Relaxed crystal structures

Ag3Sb (Pmmn), relaxed in r2SCAN:
{"group": "Pmmn", "origin": 2, "cell": {"a": 4.873, "b": 5.999, "c": 5.325}, "sites": [["Ag", "2a", 0.25, 0.25, 0.1733], ["Ag", "4e", 0.25, 0.4984, 0.6538], ["Sb", "2b", 0.25, 0.75, 0.1713]]}
